Relaxed crystal structures

LuPt2Si (Pnma), relaxed in PBEsol:
{"group": "Pnma", "cell": {"a": 7.134, "b": 6.921, "c": 5.361}, "sites": [["Lu", "4c", 0.026, 0.25, 0.132], ["Pt", "8d", 0.183, 0.0506, 0.5926], ["Si", "4c", 0.3826, 0.25, 0.8675]]}

HfPtSi (Pnma), relaxed in LDA:
{"group": "Pnma", "cell": {"a": 6.479, "b": 3.84, "c": 7.449}, "sites": [["Hf", "4c", 0.0259, 0.25, 0.1769], ["Pt", "4c", 0.145, 0.25, 0.5645], ["Si", "4c", 0.2606, 0.25, 0.8768]]}
